Relaxed structures from a DFT study of Mo on S's site in free-standing monolayer MoS2 (2H) under 4% biaxial tension

They can include metastable forms and reference structures, such as a clean host or a free molecule. Learned potentials proposed many of the starting structures, and made any amorphous part.

A slab (Mo37S71, charge -1, net moment 1 μB), relaxed in r2SCAN+rVV10:
108
Lattice="19.7951 0 0 -9.8976 17.1431 0 0 0 19" pbc="T T F"
S 3.548 1.796 7.869
S 16.247 1.796 7.87
S 6.715 1.862 8
S 9.897 1.877 8.029
S 13.08 1.862 8.001
S 4.993 4.79 8.04
S 8.268 4.779 8.044
S 11.527 4.779 8.044
S 14.801 4.79 8.04
S -1.702 4.872 8.009
S 1.701 4.872 8.009
S -4.901 16.14 8.047
S -1.626 16.142 8.043
S 1.626 16.142 8.044
S 4.901 16.14 8.047
S -3.325 7.647 8.086
S 3.324 7.646 8.086
S 0 7.655 8.087
S 6.613 7.656 8.077
S 9.897 7.657 8.075
S 13.181 7.656 8.077
S -4.96 10.492 8.096
S -1.655 10.472 8.092
S 1.654 10.471 8.092
S 4.96 10.492 8.097
S 8.254 10.514 8.095
S 11.54 10.514 8.095
S -6.604 13.347 8.088
S -3.292 13.307 8.078
S 0 13.299 8.076
S 3.292 13.307 8.078
S 6.603 13.347 8.089
S 9.897 13.375 8.106
S -8.255 16.215 8.074
S 8.255 16.216 8.074
S 0 2.018 8.357
Mo 2.064 2.899 9.367
Mo 17.731 2.9 9.367
Mo 3.37 0.004 9.538
Mo 16.425 0.005 9.538
Mo 5.091 2.816 9.495
Mo 8.287 2.846 9.549
Mo 11.508 2.846 9.549
Mo 14.704 2.816 9.495
Mo 3.332 5.731 9.574
Mo 6.629 5.728 9.566
Mo 9.897 5.73 9.57
Mo 13.166 5.729 9.566
Mo 16.462 5.731 9.574
Mo -0.001 5.762 9.586
Mo -1.66 8.579 9.609
Mo 1.659 8.578 9.609
Mo 4.964 8.587 9.608
Mo 8.254 8.6 9.6
Mo 11.54 8.6 9.6
Mo 14.83 8.587 9.608
Mo -3.299 11.426 9.611
Mo 0 11.415 9.608
Mo 3.298 11.426 9.611
Mo -6.604 11.453 9.614
Mo 6.603 11.453 9.615
Mo 9.897 11.466 9.617
Mo -8.233 14.325 9.607
Mo -4.93 14.272 9.593
Mo -1.641 14.263 9.589
Mo 1.641 14.263 9.589
Mo 4.93 14.273 9.593
Mo 8.232 14.325 9.607
Mo -3.247 17.119 9.553
Mo 0 17.116 9.563
Mo 3.247 17.12 9.554
Mo 9.897 17.134 9.618
Mo 0 2.723 10.661
S 3.45 1.905 11.02
S 16.345 1.906 11.02
S 4.998 4.729 11.045
S 14.796 4.729 11.045
S 6.669 1.883 11.065
S 9.897 1.887 11.078
S 13.125 1.883 11.065
S -1.633 4.675 11.078
S 1.632 4.674 11.077
S 8.264 4.758 11.077
S 11.531 4.758 11.078
S -3.319 7.611 11.115
S 0 7.627 11.118
S 3.318 7.61 11.115
S 6.616 7.619 11.108
S 9.897 7.629 11.107
S 13.178 7.62 11.108
S -4.957 10.488 11.129
S -1.654 10.472 11.131
S 1.653 10.472 11.131
S 4.957 10.488 11.129
S 8.253 10.501 11.129
S 11.542 10.501 11.129
S -3.288 13.33 11.119
S 0 13.32 11.117
S 3.288 13.33 11.12
S -6.591 13.364 11.127
S 6.59 13.364 11.127
S 9.897 13.387 11.124
S -4.911 16.193 11.078
S -1.633 16.173 11.093
S 1.633 16.173 11.093
S 4.91 16.193 11.078
S -8.222 16.281 11.114
S 8.222 16.281 11.115

A slab (Mo37S71, charge -1, net moment 3 μB), relaxed in r2SCAN+rVV10:
108
Lattice="19.7951 0 0 -9.8976 17.1431 0 0 0 19" pbc="T T F"
S 0 1.904 7.839
S 3.349 1.876 7.831
S 16.446 1.878 7.829
S -1.651 4.819 7.829
S 1.65 4.817 7.831
S -8.199 16.161 7.832
S 8.2 16.161 7.831
S 6.612 1.901 7.895
S 9.897 1.902 7.906
S 13.183 1.901 7.893
S 4.951 4.763 7.891
S 8.249 4.76 7.906
S 11.545 4.761 7.905
S 14.842 4.764 7.888
S -3.303 7.633 7.893
S 3.303 7.631 7.896
S 6.598 7.621 7.907
S 9.897 7.619 7.909
S 13.196 7.621 7.905
S 0 7.653 7.883
S -4.947 10.477 7.906
S -1.649 10.486 7.901
S 1.65 10.486 7.902
S 4.947 10.477 7.907
S 8.246 10.476 7.907
S 11.548 10.476 7.907
S -6.588 13.323 7.895
S -3.29 13.328 7.902
S 0.001 13.333 7.905
S 3.292 13.328 7.902
S 6.589 13.323 7.895
S 9.898 13.33 7.891
S -4.918 16.173 7.883
S -1.641 16.185 7.902
S 1.641 16.185 7.901
S 4.92 16.173 7.883
Mo 1.686 2.877 9.291
Mo 18.108 2.879 9.29
Mo 9.898 17.1 9.292
Mo 4.949 2.849 9.395
Mo 8.248 2.853 9.422
Mo 11.547 2.854 9.421
Mo 14.845 2.85 9.392
Mo -3.295 5.718 9.392
Mo -0.001 5.732 9.376
Mo 3.292 5.717 9.395
Mo 6.595 5.712 9.418
Mo 9.897 5.712 9.424
Mo 13.199 5.712 9.416
Mo -4.946 8.572 9.421
Mo -1.65 8.581 9.412
Mo 1.65 8.58 9.413
Mo 4.946 8.572 9.423
Mo 8.247 8.572 9.425
Mo 11.548 8.572 9.424
Mo -6.596 11.43 9.422
Mo -3.296 11.43 9.423
Mo 0 11.431 9.423
Mo 3.297 11.43 9.424
Mo 6.596 11.43 9.423
Mo 9.897 11.432 9.418
Mo -8.241 14.289 9.395
Mo -4.94 14.28 9.413
Mo -1.646 14.284 9.423
Mo 1.648 14.284 9.423
Mo 4.941 14.281 9.413
Mo 8.242 14.29 9.395
Mo -6.58 17.132 9.376
Mo -3.29 17.138 9.413
Mo 0.001 17.139 9.423
Mo 3.292 17.138 9.412
Mo 6.583 17.134 9.376
S 3.23 1.898 10.88
S 6.585 1.901 10.929
S 9.898 1.902 10.94
S 13.211 1.902 10.927
S 16.565 1.9 10.878
S -1.612 4.704 10.878
S 1.608 4.702 10.879
S 4.931 4.751 10.918
S 8.243 4.759 10.939
S 11.552 4.759 10.938
S 14.863 4.752 10.915
S -3.29 7.608 10.928
S -0.001 7.615 10.917
S 3.289 7.608 10.929
S 6.593 7.615 10.939
S 9.898 7.618 10.942
S 13.201 7.615 10.938
S -4.946 10.476 10.94
S -1.648 10.476 10.939
S 1.648 10.476 10.939
S 4.947 10.477 10.941
S 8.248 10.482 10.939
S 11.547 10.482 10.939
S -6.602 13.346 10.93
S -3.298 13.333 10.939
S 0.001 13.333 10.942
S 3.299 13.334 10.939
S 6.603 13.347 10.93
S 9.898 13.353 10.918
S -4.951 16.192 10.918
S -1.649 16.189 10.939
S 1.651 16.189 10.939
S 4.952 16.193 10.917
S -8.276 16.254 10.88
S 8.279 16.256 10.879
Mo -0.007 1.907 11.171

A slab (Mo37S71, charge -1, net moment 1 μB), relaxed in HSE06:
108
Lattice="19.6581 0 0 -9.829 17.0244 0 0 0 19" pbc="T T F"
S 3.533 1.78 7.88
S 16.126 1.781 7.88
S 6.672 1.846 8.006
S 12.987 1.847 8.006
S 9.829 1.862 8.034
S 8.212 4.745 8.05
S 11.447 4.745 8.05
S -1.689 4.833 8.021
S 1.688 4.832 8.021
S 4.959 4.755 8.049
S 14.699 4.756 8.049
S -1.614 16.03 8.048
S 1.615 16.03 8.048
S -3.301 7.592 8.092
S 0 7.608 8.092
S 3.301 7.592 8.092
S 6.567 7.601 8.081
S 9.829 7.603 8.08
S 13.091 7.601 8.081
S -4.925 10.418 8.101
S -1.643 10.401 8.097
S 1.644 10.401 8.097
S 4.925 10.418 8.101
S 8.197 10.439 8.099
S 11.461 10.439 8.099
S -3.269 13.215 8.082
S 0 13.207 8.081
S 3.269 13.215 8.082
S -6.556 13.251 8.092
S 6.556 13.252 8.092
S 9.829 13.279 8.11
S -4.866 16.027 8.052
S 4.866 16.027 8.052
S -8.196 16.097 8.076
S 8.197 16.098 8.076
S 0 2.004 8.361
Mo 2.05 2.864 9.377
Mo 17.609 2.865 9.377
Mo 3.349 0 9.536
Mo 16.31 0 9.536
Mo 5.062 2.795 9.496
Mo 8.232 2.825 9.546
Mo 11.427 2.825 9.546
Mo 14.597 2.795 9.496
Mo 0 5.733 9.585
Mo 3.312 5.691 9.573
Mo 6.584 5.688 9.564
Mo 9.829 5.689 9.567
Mo 13.074 5.688 9.564
Mo 16.346 5.691 9.573
Mo -1.65 8.524 9.608
Mo 1.651 8.524 9.608
Mo 4.93 8.527 9.604
Mo 8.197 8.538 9.596
Mo 11.461 8.538 9.597
Mo 14.728 8.527 9.605
Mo -3.276 11.348 9.607
Mo 0 11.337 9.605
Mo 3.276 11.348 9.607
Mo -6.558 11.371 9.61
Mo 6.558 11.372 9.61
Mo 9.829 11.382 9.612
Mo -8.174 14.222 9.602
Mo -4.894 14.171 9.589
Mo -1.629 14.164 9.586
Mo 1.63 14.164 9.586
Mo 4.895 14.171 9.589
Mo 8.175 14.222 9.602
Mo -3.223 16.999 9.551
Mo 0 16.996 9.56
Mo 3.223 16.999 9.551
Mo 9.83 17.008 9.608
Mo 0 2.687 10.67
S 3.441 1.886 11.016
S 16.218 1.886 11.016
S 4.967 4.694 11.036
S 14.691 4.694 11.036
S 6.629 1.868 11.056
S 9.829 1.872 11.068
S 13.03 1.868 11.056
S -1.63 4.639 11.065
S 1.63 4.638 11.065
S 8.208 4.724 11.067
S 11.45 4.724 11.067
S -3.297 7.56 11.105
S 0 7.584 11.111
S 3.297 7.56 11.105
S 6.571 7.566 11.097
S 9.829 7.575 11.095
S 13.087 7.567 11.097
S -4.923 10.415 11.117
S -1.643 10.403 11.12
S 1.643 10.403 11.12
S 4.923 10.415 11.116
S 8.196 10.426 11.117
S 11.462 10.426 11.117
S -3.265 13.237 11.109
S 0 13.229 11.106
S 3.266 13.237 11.109
S -6.544 13.269 11.115
S 6.545 13.269 11.115
S 9.829 13.29 11.11
S -4.875 16.077 11.067
S -1.621 16.06 11.083
S 1.622 16.06 11.083
S 4.876 16.078 11.067
S -8.165 16.161 11.102
S 8.166 16.162 11.102

A slab (Mo37S71, charge -1, net moment 3 μB), relaxed in HSE06:
108
Lattice="19.6581 0 0 -9.829 17.0244 0 0 0 19" pbc="T T F"
S -0.001 1.892 7.821
S 3.325 1.865 7.804
S 16.333 1.866 7.803
S -1.64 4.785 7.804
S 1.639 4.785 7.804
S -8.142 16.049 7.803
S 8.143 16.049 7.803
S 6.565 1.888 7.863
S 9.828 1.89 7.873
S 13.092 1.888 7.862
S 4.917 4.731 7.861
S 8.191 4.728 7.873
S 11.465 4.728 7.872
S 14.739 4.732 7.858
S -3.28 7.58 7.862
S 0 7.598 7.853
S 3.279 7.579 7.864
S 6.552 7.568 7.874
S 9.828 7.567 7.876
S 13.105 7.569 7.872
S -4.913 10.405 7.873
S -1.638 10.413 7.868
S 1.639 10.413 7.869
S 4.912 10.405 7.874
S 8.189 10.403 7.874
S 11.468 10.404 7.873
S -6.543 13.231 7.863
S -3.268 13.236 7.869
S 0 13.241 7.871
S 3.269 13.237 7.869
S 6.543 13.232 7.863
S 9.829 13.238 7.86
S -4.887 16.063 7.853
S -1.63 16.074 7.869
S 1.63 16.074 7.868
S 4.888 16.063 7.853
Mo 1.68 2.862 9.257
Mo 17.977 2.862 9.258
Mo -0.001 5.694 9.341
Mo -6.536 17.015 9.341
Mo 6.536 17.015 9.341
Mo 9.83 16.974 9.256
Mo 4.917 2.83 9.357
Mo 8.191 2.835 9.381
Mo 11.466 2.835 9.38
Mo 14.74 2.832 9.355
Mo -3.273 5.681 9.355
Mo 3.271 5.68 9.358
Mo 6.55 5.674 9.378
Mo 9.828 5.674 9.383
Mo 13.106 5.674 9.376
Mo -4.913 8.514 9.38
Mo -1.639 8.522 9.372
Mo 1.638 8.522 9.373
Mo 4.912 8.514 9.382
Mo 8.189 8.513 9.384
Mo 11.467 8.513 9.383
Mo -6.55 11.35 9.381
Mo -3.273 11.351 9.382
Mo 0 11.353 9.381
Mo 3.273 11.352 9.382
Mo 6.55 11.351 9.381
Mo 9.829 11.352 9.378
Mo -8.183 14.188 9.357
Mo -4.906 14.181 9.373
Mo -1.635 14.185 9.381
Mo 1.635 14.186 9.381
Mo 4.906 14.182 9.373
Mo 8.184 14.188 9.357
Mo -3.268 17.02 9.373
Mo 0 17.021 9.381
Mo 3.267 17.02 9.372
S 3.215 1.888 10.836
S 16.441 1.889 10.836
S -1.607 4.679 10.836
S 1.604 4.678 10.836
S -8.217 16.133 10.836
S 8.219 16.133 10.835
S 6.542 1.888 10.881
S 9.829 1.89 10.89
S 13.115 1.889 10.88
S 4.9 4.72 10.871
S 8.186 4.727 10.889
S 11.471 4.727 10.888
S 14.757 4.721 10.869
S -3.269 7.559 10.88
S -0.001 7.566 10.871
S 3.268 7.559 10.882
S 6.548 7.564 10.89
S 9.829 7.567 10.892
S 13.109 7.564 10.888
S -4.912 10.405 10.89
S -1.637 10.405 10.89
S 1.637 10.405 10.89
S 4.912 10.406 10.891
S 8.191 10.409 10.89
S 11.467 10.409 10.889
S -3.275 13.241 10.89
S 0 13.241 10.892
S 3.275 13.242 10.89
S -6.555 13.251 10.881
S 6.555 13.252 10.881
S 9.829 13.258 10.87
S -4.915 16.079 10.871
S -1.638 16.077 10.89
S 1.638 16.078 10.889
S 4.915 16.08 10.871
Mo 0.001 1.887 11.197

A slab (Mo37S71, charge -1, net moment 1 μB), relaxed in HSE06:
108
Lattice="19.6581 0 0 -9.829 17.0244 0 0 0 19" pbc="T T F"
S -0.003 1.892 7.794
S 3.321 1.866 7.87
S 6.561 1.897 7.944
S 13.098 1.896 7.944
S 16.342 1.871 7.872
S 4.914 4.73 7.943
S 14.738 4.731 7.94
S -1.641 4.774 7.872
S 1.637 4.777 7.87
S -3.285 7.571 7.944
S -0.002 7.602 7.92
S 3.284 7.567 7.946
S -1.641 10.41 7.946
S 1.643 10.411 7.946
S -6.553 13.229 7.944
S -3.269 13.234 7.945
S 0 13.241 7.948
S 3.273 13.233 7.946
S 6.556 13.234 7.946
S 9.828 13.239 7.942
S -8.147 16.052 7.871
S -4.881 16.059 7.919
S -1.629 16.076 7.945
S 1.632 16.078 7.946
S 4.884 16.062 7.92
S 8.15 16.054 7.87
S 9.828 1.896 7.957
S 8.191 4.73 7.961
S 11.466 4.732 7.96
S 6.555 7.566 7.961
S 9.827 7.567 7.966
S 13.102 7.565 7.96
S -4.92 10.402 7.957
S 4.918 10.401 7.958
S 8.192 10.401 7.961
S 11.466 10.402 7.961
Mo 0.002 0.018 9.3
Mo -1.623 2.829 9.304
Mo 1.623 2.827 9.298
Mo 13.103 -0.001 9.444
Mo 4.9 2.83 9.433
Mo 14.758 2.833 9.431
Mo -3.266 5.665 9.431
Mo -0.002 5.687 9.396
Mo 3.261 5.662 9.434
Mo -1.639 8.515 9.444
Mo 1.638 8.515 9.445
Mo -8.192 14.202 9.433
Mo -4.911 14.182 9.444
Mo 4.912 14.185 9.445
Mo 8.194 14.205 9.434
Mo -6.538 17.015 9.395
Mo -3.271 17.022 9.444
Mo 6.542 17.019 9.396
Mo 9.83 0 9.458
Mo 8.187 2.837 9.463
Mo 11.47 2.837 9.462
Mo 6.546 5.671 9.463
Mo 9.828 5.674 9.47
Mo 13.11 5.671 9.461
Mo -4.913 8.509 9.462
Mo 4.912 8.508 9.464
Mo 8.19 8.512 9.471
Mo 11.467 8.512 9.47
Mo -3.276 11.349 9.458
Mo 0 11.35 9.455
Mo 3.277 11.349 9.459
Mo -6.555 11.352 9.463
Mo 6.555 11.353 9.464
Mo 9.828 11.356 9.463
Mo -1.636 14.186 9.455
Mo 1.638 14.186 9.455
S 3.181 1.868 10.894
S 16.476 1.876 10.895
S -1.579 4.656 10.895
S 1.57 4.654 10.896
S 4.888 4.714 10.949
S 14.766 4.716 10.948
S -0.002 7.556 10.934
S 9.829 13.27 10.949
S -4.921 16.082 10.933
S 4.923 16.085 10.934
S -8.218 16.171 10.894
S 8.222 16.172 10.896
S 6.532 1.889 10.954
S 9.828 1.89 10.968
S 13.127 1.889 10.953
S 8.183 4.725 10.973
S 11.475 4.726 10.972
S -3.264 7.548 10.953
S 3.262 7.546 10.955
S 6.547 7.562 10.974
S 9.828 7.566 10.978
S 13.111 7.56 10.972
S -4.914 10.405 10.968
S -1.637 10.399 10.96
S 1.638 10.4 10.96
S 4.912 10.405 10.969
S 8.192 10.41 10.973
S 11.467 10.411 10.973
S -3.277 13.243 10.96
S 0 13.241 10.962
S 3.279 13.242 10.96
S -6.561 13.259 10.954
S 6.563 13.263 10.954
S -1.64 16.078 10.96
S 1.643 16.08 10.96
Mo 0.026 1.883 11.206

A slab (Mo37S71, charge -2), relaxed in r2SCAN+rVV10:
108
Lattice="19.7951 0 0 -9.8976 17.1431 0 0 0 19" pbc="T T F"
S 3.558 1.793 7.869
S 16.238 1.794 7.87
S 6.721 1.859 8.006
S 9.898 1.877 8.036
S 13.075 1.859 8.007
S 4.988 4.788 8.046
S 8.266 4.778 8.05
S 11.528 4.779 8.05
S 14.806 4.789 8.046
S -1.699 4.87 8.002
S 1.698 4.87 8.002
S -1.622 16.14 8.048
S 1.623 16.14 8.048
S -3.322 7.65 8.087
S 3.321 7.649 8.087
S 0 7.665 8.084
S 6.612 7.654 8.081
S 9.897 7.657 8.08
S 13.182 7.655 8.081
S -4.959 10.493 8.1
S -1.654 10.475 8.093
S 1.654 10.475 8.093
S 4.959 10.492 8.1
S 8.254 10.515 8.1
S 11.541 10.515 8.1
S -6.601 13.349 8.092
S -3.289 13.307 8.083
S 0 13.3 8.08
S 3.289 13.307 8.083
S 6.601 13.349 8.093
S 9.897 13.381 8.11
S -4.889 16.138 8.05
S 4.89 16.139 8.05
S -8.243 16.223 8.082
S 8.244 16.223 8.082
S 0 2.024 8.351
Mo 2.074 2.896 9.367
Mo 17.722 2.897 9.367
Mo 3.389 0.006 9.541
Mo 16.406 0.006 9.541
Mo 5.092 2.811 9.496
Mo 14.703 2.812 9.497
Mo 0 0.001 9.614
Mo 8.287 2.846 9.553
Mo 11.508 2.846 9.553
Mo 3.321 5.735 9.572
Mo 6.625 5.728 9.568
Mo 9.897 5.731 9.574
Mo 13.169 5.728 9.568
Mo 16.473 5.735 9.572
Mo -0.001 5.766 9.571
Mo -1.657 8.583 9.607
Mo 1.656 8.583 9.607
Mo 4.962 8.586 9.61
Mo 8.255 8.599 9.603
Mo 11.54 8.599 9.603
Mo 14.833 8.587 9.61
Mo -3.296 11.425 9.612
Mo 0 11.416 9.61
Mo 3.296 11.425 9.612
Mo -6.602 11.454 9.616
Mo 6.602 11.454 9.616
Mo 9.897 11.469 9.618
Mo -8.229 14.329 9.608
Mo -4.925 14.272 9.596
Mo -1.638 14.262 9.592
Mo 1.639 14.262 9.593
Mo 4.926 14.272 9.596
Mo 8.229 14.329 9.608
Mo -3.24 17.116 9.558
Mo 0 17.114 9.568
Mo 3.24 17.116 9.558
Mo 0.001 2.72 10.653
S 3.453 1.9 11.023
S 16.343 1.901 11.023
S 4.99 4.729 11.041
S 14.805 4.73 11.041
S 6.671 1.881 11.067
S 9.898 1.888 11.081
S 13.124 1.882 11.067
S -1.626 4.676 11.067
S 1.624 4.676 11.066
S 8.261 4.758 11.079
S 11.534 4.758 11.079
S -3.313 7.613 11.113
S 0 7.627 11.11
S 3.313 7.612 11.113
S 6.615 7.618 11.108
S 9.897 7.629 11.108
S 13.18 7.619 11.108
S -4.956 10.488 11.128
S -1.653 10.472 11.131
S 1.653 10.472 11.131
S 4.956 10.488 11.128
S 8.253 10.502 11.129
S 11.542 10.503 11.128
S -3.286 13.328 11.121
S 0 13.319 11.119
S 3.286 13.328 11.121
S -6.59 13.365 11.127
S 6.59 13.365 11.127
S 9.898 13.395 11.122
S -4.9 16.191 11.081
S -1.63 16.17 11.097
S 1.63 16.17 11.097
S 4.901 16.191 11.081
S -8.215 16.287 11.107
S 8.215 16.287 11.107

A slab (Mo37S71, charge -2, net moment 2 μB), relaxed in r2SCAN+rVV10:
108
Lattice="19.7951 0 0 -9.8976 17.1431 0 0 0 19" pbc="T T F"
S 3.547 1.802 7.877
S 16.248 1.803 7.878
S 6.716 1.859 7.999
S 9.898 1.877 8.027
S 13.079 1.859 7.999
S 4.988 4.783 8.039
S 8.265 4.778 8.041
S 11.53 4.778 8.041
S 14.806 4.784 8.039
S -1.698 4.863 8.008
S 1.696 4.862 8.009
S -4.894 16.141 8.042
S -1.624 16.139 8.04
S 1.625 16.139 8.04
S 4.895 16.141 8.042
S -3.321 7.642 8.082
S 0 7.648 8.083
S 3.32 7.642 8.082
S 6.611 7.653 8.071
S 9.897 7.656 8.069
S 13.184 7.653 8.071
S -4.958 10.49 8.089
S -1.653 10.468 8.086
S 1.653 10.467 8.086
S 4.958 10.49 8.089
S 8.253 10.514 8.089
S 11.542 10.514 8.089
S -6.601 13.348 8.081
S -3.289 13.304 8.073
S 0 13.296 8.07
S 3.289 13.304 8.073
S 6.601 13.348 8.081
S 9.898 13.381 8.098
S -8.242 16.223 8.064
S 8.242 16.223 8.064
S 0 2.033 8.338
Mo 2.064 2.895 9.392
Mo 17.732 2.897 9.392
Mo 3.384 0.007 9.534
Mo 16.412 0.008 9.534
Mo 5.094 2.813 9.496
Mo 8.286 2.845 9.545
Mo 11.509 2.845 9.545
Mo 14.702 2.813 9.496
Mo -3.243 17.115 9.55
Mo 3.244 17.115 9.55
Mo 0 0.009 9.585
Mo 3.328 5.726 9.57
Mo 6.625 5.727 9.561
Mo 9.897 5.73 9.564
Mo 13.17 5.728 9.561
Mo 16.467 5.726 9.57
Mo -0.001 5.764 9.59
Mo -1.655 8.576 9.604
Mo 1.655 8.576 9.604
Mo 4.963 8.587 9.6
Mo 8.254 8.598 9.592
Mo 11.541 8.598 9.592
Mo 14.832 8.587 9.6
Mo -3.297 11.422 9.603
Mo 0 11.412 9.602
Mo 3.297 11.422 9.603
Mo -6.6 11.453 9.605
Mo 6.6 11.453 9.605
Mo 9.897 11.468 9.607
Mo -8.231 14.331 9.595
Mo -4.926 14.272 9.585
Mo -1.639 14.259 9.583
Mo 1.639 14.259 9.583
Mo 4.926 14.272 9.585
Mo 8.231 14.331 9.595
Mo 0 17.113 9.558
Mo 0.001 2.769 10.68
S 3.461 1.896 11.025
S 16.335 1.897 11.025
S 4.997 4.728 11.043
S 14.797 4.729 11.044
S 6.675 1.879 11.062
S 9.898 1.886 11.072
S 13.121 1.879 11.062
S -1.639 4.69 11.084
S 1.637 4.69 11.084
S 8.263 4.758 11.07
S 11.532 4.758 11.07
S -3.317 7.611 11.108
S 0 7.631 11.118
S 3.316 7.611 11.108
S 6.615 7.62 11.1
S 9.897 7.63 11.098
S 13.179 7.62 11.1
S -4.957 10.487 11.12
S -1.653 10.47 11.123
S 1.653 10.47 11.123
S 4.956 10.487 11.12
S 8.252 10.502 11.117
S 11.543 10.502 11.117
S -3.287 13.326 11.11
S 0 13.317 11.11
S 3.287 13.326 11.11
S -6.592 13.365 11.114
S 6.592 13.365 11.114
S 9.898 13.394 11.109
S -4.904 16.188 11.072
S -1.631 16.168 11.086
S 1.631 16.168 11.086
S 4.905 16.189 11.072
S -8.225 16.292 11.092
S 8.225 16.292 11.092

A slab (Mo37S71, charge -2, net moment 2 μB), relaxed in HSE06:
108
Lattice="19.6581 0 0 -9.829 17.0244 0 0 0 19" pbc="T T F"
S 0.001 1.891 7.831
S 3.327 1.864 7.814
S 16.333 1.865 7.816
S -1.64 4.786 7.814
S 1.64 4.784 7.816
S -8.141 16.047 7.813
S 8.145 16.049 7.817
S 6.566 1.887 7.881
S 9.831 1.89 7.895
S 13.092 1.888 7.881
S 4.919 4.73 7.876
S 8.191 4.727 7.894
S 11.466 4.727 7.895
S 14.742 4.73 7.878
S -3.279 7.578 7.881
S 0.001 7.597 7.87
S 3.28 7.579 7.881
S 6.552 7.566 7.894
S 9.83 7.566 7.898
S 13.105 7.568 7.893
S -4.912 10.404 7.894
S -1.639 10.413 7.89
S 1.639 10.41 7.891
S 4.915 10.405 7.895
S 8.189 10.403 7.894
S 11.469 10.401 7.893
S -6.543 13.232 7.881
S -3.268 13.234 7.89
S 0.002 13.241 7.894
S 3.269 13.236 7.891
S 6.543 13.23 7.881
S 9.83 13.237 7.877
S -4.886 16.062 7.869
S -1.631 16.074 7.89
S 1.63 16.073 7.89
S 4.89 16.063 7.872
Mo 1.68 2.859 9.262
Mo 17.979 2.865 9.267
Mo 9.835 16.974 9.266
Mo 4.914 2.831 9.37
Mo 8.19 2.833 9.398
Mo 11.47 2.834 9.399
Mo 14.744 2.828 9.37
Mo -3.267 5.678 9.37
Mo -0.002 5.689 9.352
Mo 3.272 5.677 9.37
Mo 6.548 5.67 9.394
Mo 9.828 5.672 9.402
Mo 13.109 5.673 9.394
Mo -4.912 8.511 9.398
Mo -1.637 8.519 9.389
Mo 1.639 8.517 9.389
Mo 4.911 8.512 9.398
Mo 8.19 8.511 9.402
Mo 11.469 8.512 9.401
Mo -3.274 11.35 9.4
Mo 3.275 11.35 9.4
Mo -6.551 11.351 9.398
Mo 0 11.351 9.4
Mo 6.552 11.352 9.398
Mo 9.831 11.353 9.394
Mo -8.184 14.192 9.37
Mo -4.907 14.184 9.389
Mo -1.636 14.185 9.4
Mo 1.637 14.186 9.4
Mo 4.91 14.181 9.39
Mo 8.184 14.19 9.37
Mo -6.539 17.014 9.351
Mo -3.271 17.02 9.389
Mo 0 17.021 9.4
Mo 3.27 17.021 9.39
Mo 6.541 17.018 9.353
S 3.21 1.887 10.844
S 16.448 1.888 10.847
S -1.603 4.677 10.848
S 1.601 4.67 10.843
S -8.217 16.134 10.847
S 8.223 16.138 10.846
S 6.538 1.888 10.894
S 9.831 1.89 10.906
S 13.119 1.889 10.895
S 4.897 4.718 10.883
S 8.184 4.726 10.904
S 11.473 4.725 10.904
S 14.762 4.719 10.881
S -3.267 7.554 10.894
S 0.001 7.56 10.884
S 3.267 7.555 10.894
S 6.547 7.56 10.904
S 9.83 7.566 10.907
S 13.109 7.563 10.904
S -4.912 10.404 10.905
S -1.638 10.403 10.905
S 1.637 10.4 10.904
S 4.915 10.404 10.906
S 8.192 10.41 10.903
S 11.467 10.408 10.904
S -3.277 13.24 10.904
S 0.001 13.241 10.907
S 3.277 13.242 10.905
S -6.557 13.254 10.893
S 6.558 13.252 10.895
S 9.83 13.261 10.881
S -4.918 16.081 10.883
S -1.641 16.079 10.904
S 1.639 16.077 10.905
S 4.921 16.081 10.883
Mo -0.001 1.891 11.187
